Relaxed surfaces of AlHf3N2 (P63/mmc)

Miller indices refer to the conventional cell with roughly a = 3.2 Å, c = 19.6 Å. A slab's termination, or an adsorbate's site, needn't be the most stable one. Unless it was free, the lattice is the bulk crystal's, which may come from another functional.

A (10-10) slab (6 Al, 18 Hf and 12 N atoms), relaxed in RPBE:
36
Lattice="3.2075 0 0 0 19.8113 0 0 0 26.1112" pbc="T T F"
Al 0 4.953 7.875
Hf 1.604 2.609 8.615
Hf 1.604 7.297 8.615
N 0 1.258 9.294
N 0 8.648 9.294
Hf 1.604 0.112 10.384
Al 1.604 4.953 10.369
Hf 1.604 9.794 10.384
N 0 11.251 11.113
N 0 18.466 11.113
Hf 0 2.702 11.242
Hf 0 7.204 11.242
Hf 1.604 12.431 12.103
Hf 1.604 17.286 12.103
N 1.604 1.328 12.183
N 1.604 8.577 12.183
Al 0 14.858 12.973
Hf 0 0 13.056
Al 0 4.953 13.138
Hf 0 9.906 13.056
N 1.604 11.234 13.928
N 1.604 18.483 13.928
Hf 1.604 2.526 14.008
Hf 1.604 7.38 14.008
Hf 0 12.607 14.869
Hf 0 17.11 14.869
N 0 1.346 14.998
N 0 8.56 14.998
Hf 1.604 10.018 15.727
Al 1.604 14.858 15.742
Hf 1.604 19.699 15.727
N 0 11.163 16.817
N 0 18.554 16.817
Hf 1.604 12.514 17.496
Hf 1.604 17.203 17.496
Al 0 14.858 18.236

A (10-10) slab with N added as an adsorbate (12 Al, 36 Hf and 25 N atoms), relaxed in RPBE with the first 56 atoms held:
73
Lattice="6.415 0 0 0 19.8113 0 0 0 26.1112" pbc="T T F"
Al 0 4.953 6.625
Al 3.208 4.953 6.625
Hf 1.604 2.609 7.365
Hf 4.811 2.609 7.365
Hf 1.604 7.297 7.365
Hf 4.811 7.297 7.365
N 0 1.258 8.044
N 3.208 1.258 8.044
N 0 8.648 8.044
N 3.208 8.648 8.044
Hf 1.604 0.112 9.134
Hf 4.811 0.112 9.134
Al 1.604 4.953 9.119
Al 4.811 4.953 9.119
Hf 1.604 9.794 9.134
Hf 4.811 9.794 9.134
N 0 11.251 9.863
N 3.208 11.251 9.863
N 0 18.466 9.863
N 3.208 18.466 9.863
Hf 0 2.702 9.992
Hf 3.208 2.702 9.992
Hf 0 7.204 9.992
Hf 3.208 7.204 9.992
N 1.604 1.328 10.933
N 4.811 1.328 10.933
N 1.604 8.577 10.933
N 4.811 8.577 10.933
Hf 1.604 12.431 10.853
Hf 4.811 12.431 10.853
Hf 1.604 17.286 10.853
Hf 4.811 17.286 10.853
Al 0 14.858 11.723
Al 3.208 14.858 11.723
Hf 0 0 11.806
Hf 3.208 0 11.806
Hf 0 9.906 11.806
Hf 3.208 9.906 11.806
Al 0 4.953 11.888
Al 3.208 4.953 11.888
N 1.604 11.234 12.678
N 4.811 11.234 12.678
N 1.604 18.483 12.678
N 4.811 18.483 12.678
Hf 1.604 2.526 12.758
Hf 4.811 2.526 12.758
Hf 1.604 7.38 12.758
Hf 4.811 7.38 12.758
Hf 0 12.607 13.619
Hf 3.208 12.607 13.619
Hf 0 17.11 13.619
Hf 3.208 17.11 13.619
N 0 1.346 13.748
N 3.208 1.346 13.748
N 0 8.56 13.748
N 3.208 8.56 13.748
Hf 1.613 10.029 14.471
Hf 4.802 10.029 14.471
Al 1.547 14.849 14.515
Al 4.868 14.849 14.515
Hf 1.604 19.701 14.474
Hf 4.811 19.701 14.474
N 0 11.191 15.464
N 3.208 11.156 15.566
N 0 18.557 15.554
N 3.208 18.568 15.571
Hf 1.603 17.218 16.242
Hf 4.812 17.218 16.242
Hf 1.539 12.545 16.364
Hf 4.876 12.545 16.364
Al 3.208 14.899 16.853
Al 0 14.992 17.188
N 0 13.16 17.605

A (10-10) slab (8 Al, 24 Hf and 16 N atoms), relaxed in RPBE:
48
Lattice="3.2075 0 0 0 19.8113 0 0 0 28.8889" pbc="T T F"
Al 0 4.953 7.869
Hf 1.604 2.58 8.579
Hf 1.604 7.325 8.579
N 0 1.218 9.276
N 0 8.688 9.276
Al 1.604 4.953 10.339
Hf 1.604 0.085 10.369
Hf 1.604 9.821 10.369
Hf 0 2.677 11.202
Hf 0 7.228 11.202
N 0 11.253 11.167
N 0 18.464 11.167
N 1.604 1.307 12.135
N 1.604 8.599 12.135
Hf 1.604 12.464 12.131
Hf 1.604 17.253 12.131
Al 0 4.953 13.04
Al 0 14.858 13.03
Hf 0 0.028 13.108
Hf 0 9.878 13.108
N 1.604 11.251 13.925
N 1.604 18.466 13.925
Hf 1.604 2.654 13.951
Hf 1.604 7.252 13.951
Hf 0 12.559 14.938
Hf 0 17.158 14.938
N 0 1.345 14.964
N 0 8.561 14.964
Hf 1.604 9.933 15.781
Al 1.604 14.858 15.849
Hf 1.604 19.784 15.781
Al 1.604 4.953 15.859
Hf 0 2.558 16.758
Hf 0 7.347 16.758
N 0 11.212 16.754
N 0 18.505 16.754
N 1.604 1.347 17.722
N 1.604 8.559 17.722
Hf 1.604 12.583 17.686
Hf 1.604 17.134 17.686
Hf 0 9.991 18.52
Al 0 14.858 18.55
Hf 0 19.726 18.52
N 1.604 11.124 19.613
N 1.604 18.593 19.613
Hf 0 12.486 20.31
Hf 0 17.231 20.31
Al 1.604 14.858 21.02

A (10-10) slab with H added as an adsorbate (16 Al, 1 H, 48 Hf and 32 N atoms), relaxed in RPBE with the first 48 atoms held:
97
Lattice="6.415 0 0 0 19.8113 0 0 0 28.8889" pbc="T T F"
Al 0 4.953 6.619
Al 3.208 4.953 6.619
Hf 1.604 2.58 7.329
Hf 4.811 2.58 7.329
Hf 1.604 7.325 7.329
Hf 4.811 7.325 7.329
N 0 1.218 8.026
N 3.208 1.218 8.026
N 0 8.688 8.026
N 3.208 8.688 8.026
Hf 1.604 0.085 9.119
Hf 4.811 0.085 9.119
Al 1.604 4.953 9.089
Al 4.811 4.953 9.089
Hf 1.604 9.821 9.119
Hf 4.811 9.821 9.119
N 0 11.253 9.917
N 3.208 11.253 9.917
N 0 18.464 9.917
N 3.208 18.464 9.917
Hf 0 2.677 9.952
Hf 3.208 2.677 9.952
Hf 0 7.228 9.952
Hf 3.208 7.228 9.952
N 1.604 1.307 10.885
N 4.811 1.307 10.885
N 1.604 8.599 10.885
N 4.811 8.599 10.885
Hf 1.604 12.464 10.881
Hf 4.811 12.464 10.881
Hf 1.604 17.253 10.881
Hf 4.811 17.253 10.881
Al 0 4.953 11.79
Al 3.208 4.953 11.79
Al 0 14.858 11.78
Al 3.208 14.858 11.78
Hf 0 0.028 11.858
Hf 3.208 0.028 11.858
Hf 0 9.878 11.858
Hf 3.208 9.878 11.858
Hf 1.604 2.654 12.701
Hf 4.811 2.654 12.701
Hf 1.604 7.252 12.701
Hf 4.811 7.252 12.701
N 1.604 11.251 12.675
N 4.811 11.251 12.675
N 1.604 18.466 12.675
N 4.811 18.466 12.675
N 0 1.347 13.708
N 3.207 1.347 13.708
N 0 8.557 13.707
N 3.207 8.557 13.707
Hf 0 12.558 13.695
Hf 3.208 12.558 13.695
Hf -0.001 17.159 13.695
Hf 3.208 17.159 13.695
Hf 1.604 9.924 14.527
Hf 4.811 9.925 14.525
Hf 1.604 19.789 14.531
Hf 4.811 19.79 14.527
Al 1.604 4.952 14.603
Al 4.811 4.952 14.601
Al 1.604 14.858 14.6
Al 4.811 14.858 14.586
Hf 3.208 2.566 15.503
Hf 6.414 2.566 15.503
Hf 0 7.338 15.501
Hf 3.208 7.338 15.501
N 0.003 11.205 15.508
N 3.204 11.205 15.508
N 0.002 18.516 15.505
N 3.205 18.516 15.505
Hf 4.811 12.568 16.435
Hf 4.811 17.151 16.43
N 1.604 1.358 16.471
N 4.811 1.357 16.469
N 1.604 8.547 16.468
N 4.811 8.548 16.472
Hf 1.604 12.586 16.455
Hf 1.604 17.124 16.458
Hf 0.002 9.975 17.261
Hf 3.206 9.975 17.261
Al 3.259 14.851 17.26
Al 6.363 14.851 17.26
Hf 0.003 19.746 17.266
Hf 3.204 19.746 17.266
N 1.604 11.09 18.336
N 4.811 11.119 18.345
N 1.604 18.619 18.37
N 4.811 18.619 18.352
Hf 3.221 17.257 19.049
Hf 6.402 17.257 19.049
Hf 0.004 12.455 19.072
Hf 3.203 12.455 19.072
Al 1.604 14.953 19.515
Al 4.811 14.86 19.777
H 1.604 12.999 20.312

A (10-10) slab (8 Al, 24 Hf and 16 N atoms), relaxed in r2SCAN:
48
Lattice="3.1702 0 0 0 19.6388 0 0 0 28.7273" pbc="T T F"
Al 0 4.91 7.89
Hf 1.585 2.566 8.566
Hf 1.585 7.254 8.566
N 0 1.211 9.265
N 0 8.609 9.265
Hf 1.585 0.08 10.326
Al 1.585 4.91 10.324
Hf 1.585 9.739 10.326
N 0 11.14 11.136
N 0 18.319 11.136
Hf 0 2.654 11.163
Hf 0 7.165 11.163
N 1.585 1.279 12.073
N 1.585 8.541 12.073
Hf 1.585 12.37 12.082
Hf 1.585 17.089 12.082
Hf 0 0.027 13.043
Al 0 4.91 12.977
Hf 0 9.792 13.043
Al 0 14.729 12.992
N 1.585 11.146 13.847
N 1.585 18.313 13.847
Hf 1.585 2.631 13.877
Hf 1.585 7.189 13.877
Hf 0 12.45 14.85
Hf 0 17.008 14.85
N 0 1.326 14.88
N 0 8.493 14.88
Al 1.585 4.91 15.735
Hf 1.585 9.846 15.685
Hf 1.585 19.612 15.685
Al 1.585 14.729 15.75
Hf 0 2.55 16.645
Hf 0 7.269 16.645
N 0 11.098 16.654
N 0 18.36 16.654
N 1.585 1.32 17.591
N 1.585 8.499 17.591
Hf 1.585 12.474 17.565
Hf 1.585 16.984 17.565
Hf 0 9.899 18.402
Al 0 14.729 18.403
Hf 0 19.559 18.402
N 1.585 11.03 19.462
N 1.585 18.428 19.462
Hf 0 12.385 20.161
Hf 0 17.073 20.161
Al 1.585 14.729 20.838

A (10-11) slab (8 Al, 24 Hf and 16 N atoms), relaxed in r2SCAN with the first 24 atoms held:
48
Lattice="3.1702 0 0 1.5851 19.8298 0 0 0 28.7339" pbc="T T F"
N 3.17 10.489 11.983
Hf 1.585 19.07 12.258
N 1.585 7.82 12.534
Al 3.17 4.102 12.938
N 3.17 17.672 12.987
Hf 1.585 11.705 13.077
Hf 1.585 1.727 13.53
Hf 3.17 8.965 13.618
Hf 1.585 16.202 13.706
N 3.17 0.258 14.249
Hf 1.585 6.224 14.159
Al 3.17 13.827 14.298
N 1.585 10.109 14.702
Hf 3.17 18.689 14.977
N 3.17 7.44 15.253
Al 1.585 3.722 15.657
N 1.585 17.292 15.706
Hf 3.17 11.325 15.796
Hf 3.17 1.347 16.249
Hf 1.585 8.585 16.337
Hf 3.17 15.822 16.425
Hf 3.17 5.844 16.878
Al 1.585 13.447 17.017
N 3.17 19.707 16.968
Al 3.17 4.816 7.89
Hf 1.585 2.402 8.227
N 3.17 0.964 8.718
Hf 1.585 7.038 8.879
Hf 3.17 19.521 9.607
N 3.17 8.289 9.759
N 1.585 18.013 10.203
Al 1.585 4.472 10.304
Hf 3.17 2.111 10.813
Hf 1.585 9.272 10.958
Hf 3.17 16.696 11.006
Hf 3.17 6.597 11.439
N 1.585 0.638 11.524
Al 1.585 14.259 11.662
N 3.17 9.702 17.42
Hf 1.585 18.245 17.615
N 1.585 6.964 17.995
Hf 1.585 10.942 18.539
N 3.17 16.989 18.509
Hf 3.17 8.234 18.977
Hf 1.585 15.551 19.019
Al 3.17 13.188 19.522
N 1.585 9.214 20.199
Hf 3.17 10.439 21.013

A (20-21) slab (16 Al, 48 Hf and 32 N atoms), relaxed in r2SCAN with the first 54 atoms held:
96
Lattice="3.1702 0 0 1.5851 39.3735 0 0 0 29.6767" pbc="T T F"
Hf 1.585 16.639 11.836
Al 3.17 4.515 11.906
N 3.17 30.412 11.882
N 1.585 20.552 12.11
Hf 3.17 9.413 12.249
N 3.17 37.646 12.387
Al 3.17 14.31 12.591
N 1.585 27.787 12.616
Hf 1.585 2.186 12.661
Hf 3.17 19.208 12.933
Hf 1.585 31.7 12.889
Hf 1.585 6.716 12.978
Hf 1.585 36.23 13.206
N 1.585 10.629 13.251
Al 3.17 24.106 13.276
N 3.17 0.77 13.479
Hf 3.17 29.004 13.618
N 1.585 17.864 13.757
N 3.17 8.005 13.985
Hf 1.585 21.777 14.03
Al 3.17 33.901 13.96
Hf 3.17 11.918 14.259
Hf 1.585 26.307 14.347
Hf 3.17 38.799 14.303
Al 1.585 4.323 14.645
Hf 3.17 16.448 14.575
N 1.585 30.22 14.62
N 3.17 20.361 14.849
Hf 1.585 9.221 14.987
N 1.585 37.455 15.126
Al 1.585 14.119 15.33
Hf 3.17 1.995 15.4
N 3.17 27.596 15.354
Hf 3.17 31.509 15.628
Hf 3.17 6.524 15.716
Hf 1.585 19.017 15.672
Hf 3.17 36.039 15.945
N 3.17 10.438 15.99
Al 1.585 23.914 16.014
N 1.585 0.579 16.218
Hf 1.585 28.812 16.357
N 3.17 17.672 16.496
N 1.585 7.813 16.724
Al 1.585 33.71 16.699
Hf 3.17 21.586 16.769
Hf 1.585 11.727 16.997
Hf 1.585 38.608 17.042
Hf 3.17 26.115 17.086
Hf 1.585 16.256 17.314
Al 3.17 4.132 17.384
N 3.17 30.029 17.359
N 1.585 20.17 17.587
Hf 3.17 9.03 17.726
N 3.17 37.263 17.865
Hf 1.585 7.214 7.706
Al 3.17 24.446 8.197
N 3.17 8.491 8.428
Hf 1.585 22.06 8.699
Hf 1.585 26.737 9.025
N 3.17 20.654 9.299
Al 1.586 4.591 9.386
Hf 1.585 9.547 9.582
N 3.17 28.051 9.812
Hf 3.171 2.275 10.055
Hf 3.171 6.894 10.213
Hf 1.585 19.443 10.272
N 3.171 10.882 10.477
Al 1.585 24.281 10.625
N 1.585 0.876 10.664
Hf 1.585 29.107 10.945
N 3.17 17.982 10.975
N 1.585 8.207 11.248
Hf 3.17 21.965 11.292
Hf 1.585 12.026 11.536
Hf 3.17 26.483 11.61
Hf 1.585 39.059 11.642
Al 3.17 13.929 17.981
Hf 1.585 1.692 18.129
N 1.585 27.325 18.124
Hf 3.17 18.751 18.336
Hf 1.585 31.314 18.367
Hf 1.585 35.839 18.68
N 1.585 10.125 18.82
N 3.171 0.428 19.019
Hf 3.17 28.673 19.024
N 1.585 17.549 19.314
Al 3.17 33.516 19.346
Hf 3.17 11.455 19.583
Hf 3.171 38.337 19.716
Hf 3.17 16.138 19.909
N 1.585 29.738 20.157
Al 1.585 13.75 20.401
N 1.585 37.127 20.691
Hf 3.17 31.045 20.947
Hf 3.17 35.727 21.278
Al 1.585 33.338 21.775

A (10-12) slab (8 Al, 24 Hf and 16 N atoms), relaxed in r2SCAN:
48
Lattice="3.1702 0 0 0 20.392 0 0 0 27.879" pbc="T T F"
Hf 1.585 6.621 7.713
N 0 7.726 8.664
Al 1.585 3.784 8.859
Hf 0 1.402 9.039
N 1.585 20.307 9.35
Hf 1.585 8.536 9.999
Hf 0 5.854 10.139
Hf 0 18.935 10.061
N 1.585 17.368 10.466
N 0 9.638 11.138
Hf 0 15.968 11.086
Al 0 3.233 11.352
N 1.585 6.94 11.4
Al 1.585 13.48 11.438
Hf 1.585 0.828 11.56
N 0 19.635 12.046
Hf 1.585 10.666 12.275
Hf 0 7.908 12.646
Hf 1.585 18.17 12.67
Hf 1.585 5.187 12.83
N 0 16.667 13.113
N 1.585 9.035 13.752
Hf 1.585 15.163 13.758
Al 0 12.685 13.869
Al 1.585 2.532 14.01
Hf 0 0.054 14.121
N 0 6.182 14.127
N 1.585 18.942 14.766
Hf 0 10.03 15.049
Hf 1.585 7.309 15.233
Hf 0 17.439 15.209
Hf 0 4.551 15.604
N 1.585 15.974 15.833
Hf 0 14.389 16.319
Al 0 1.737 16.441
N 0 8.277 16.479
Al 1.585 11.984 16.527
N 1.585 5.579 16.741
Hf 1.585 19.642 16.793
N 0 18.241 17.413
Hf 1.585 9.363 17.74
Hf 1.585 16.674 17.818
Hf 0 6.682 17.88
N 0 15.302 18.529
Hf 1.585 13.815 18.84
Al 0 11.433 19.02
N 1.585 7.491 19.215
Hf 0 8.596 20.166
